Relaxed crystal structures

PbSe (Cmcm), relaxed in vdW-DF-cx:
{"group": "Cmcm", "cell": {"a": 4.245, "b": 11.808, "c": 4.446}, "sites": [["Pb", "4c", 0, 0.127, 0.25], ["Se", "4c", 0, 0.3671, 0.25]]}

PbO (P4/nmm), relaxed in vdW-DF-cx:
{"group": "P4/nmm", "origin": 1, "cell": {"a": 4.01, "c": 4.932}, "sites": [["Pb", "2c", 0, 0.5, 0.2407], ["O", "2a", 0, 0, 0]]}

SiS (Cmcm), relaxed in vdW-DF-cx:
{"group": "Cmcm", "cell": {"a": 3.316, "b": 13.506, "c": 3.942}, "sites": [["Si", "4c", 0, 0.0487, 0.25], ["S", "4c", 0, 0.6518, 0.25]]}

SiSe (Cmcm), relaxed in vdW-DF-cx:
{"group": "Cmcm", "cell": {"a": 3.514, "b": 13.864, "c": 3.975}, "sites": [["Si", "4c", 0, 0.0465, 0.25], ["Se", "4c", 0, 0.6556, 0.25]]}

SiSe (C2/m), relaxed in vdW-DF-cx:
{"group": "C2/m", "cell": {"a": 15.748, "b": 3.501, "c": 14.672, "beta": 95.99}, "sites": [["Si", "4i", 0.1133, 0, 0.8447], ["Si", "4i", 0.1159, 0, 0.6795], ["Si", "4i", 0.9875, 0, 0.9188], ["Si", "4i", 0.9898, 0, 0.5786], ["Se", "4i", 0.7002, 0, 0.9007], ["Se", "4i", 0.7022, 0, 0.6419], ["Se", "4i", 0.3998, 0, 0.8661], ["Se", "4i", 0.4036, 0, 0.6146]]}

SiSe (Cmcm), relaxed in vdW-DF-cx:
{"group": "Cmcm", "cell": {"a": 3.507, "b": 15.873, "c": 28.347}, "sites": [["Si", "8f", 0, 0.2406, 0.2071], ["Si", "8f", 0, 0.1145, 0.1632], ["Si", "8f", 0, 0.128, 0.0802], ["Si", "8f", 0, 0.9952, 0.0417], ["Se", "8f", 0, 0.825, 0.1817], ["Se", "8f", 0, 0.5293, 0.1866], ["Se", "8f", 0, 0.7112, 0.0543], ["Se", "8f", 0, 0.4116, 0.0675]]}

SiSe (Cmc21), relaxed in vdW-DF-cx:
{"group": "Cmc2_1", "cell": {"a": 3.51, "b": 15.649, "c": 27.59}, "sites": [["Si", "4a", 0, 0.0264, 0], ["Si", "4a", 0, 0.0338, 0.0854], ["Si", "4a", 0, 0.0901, 0.7105], ["Si", "4a", 0, 0.0994, 0.6251], ["Si", "4a", 0, 0.1538, 0.8778], ["Si", "4a", 0, 0.1621, 0.9627], ["Si", "4a", 0, 0.2245, 0.7495], ["Si", "4a", 0, 0.2784, 0.8311], ["Se", "4a", 0, 0.1269, 0.3411], ["Se", "4a", 0, 0.2125, 0.2069], ["Se", "4a", 0, 0.244, 0.4764], ["Se", "4a", 0, 0.3333, 0.0854], ["Se", "4a", 0, 0.372, 0.5988], ["Se", "4a", 0, 0.4163, 0.3389], ["Se", "4a", 0, 0.4592, 0.9601], ["Se", "4a", 0, 0.495, 0.7226]]}

SiTe (Cmc21), relaxed in vdW-DF-cx:
{"group": "Cmc2_1", "cell": {"a": 3.855, "b": 16.074, "c": 28.206}, "sites": [["Si", "4a", 0, 0.0295, 0], ["Si", "4a", 0, 0.0319, 0.0838], ["Si", "4a", 0, 0.0905, 0.709], ["Si", "4a", 0, 0.0957, 0.6253], ["Si", "4a", 0, 0.1582, 0.8783], ["Si", "4a", 0, 0.1603, 0.9615], ["Si", "4a", 0, 0.2177, 0.7516], ["Si", "4a", 0, 0.2768, 0.83], ["Te", "4a", 0, 0.8801, 0.8367], ["Te", "4a", 0, 0.7807, 0.7029], ["Te", "4a", 0, 0.764, 0.9702], ["Te", "4a", 0, 0.6613, 0.5786], ["Te", "4a", 0, 0.3647, 0.5932], ["Te", "4a", 0, 0.5889, 0.8323], ["Te", "4a", 0, 0.4642, 0.953], ["Te", "4a", 0, 0.486, 0.7172]]}

SiSe (Cmc21), relaxed in vdW-DF-cx:
{"group": "Cmc2_1", "cell": {"a": 3.515, "b": 13.699, "c": 3.963}, "sites": [["Si", "4a", 0, 0.0467, 0.25], ["Se", "4a", 0, 0.6543, 0.1598]]}
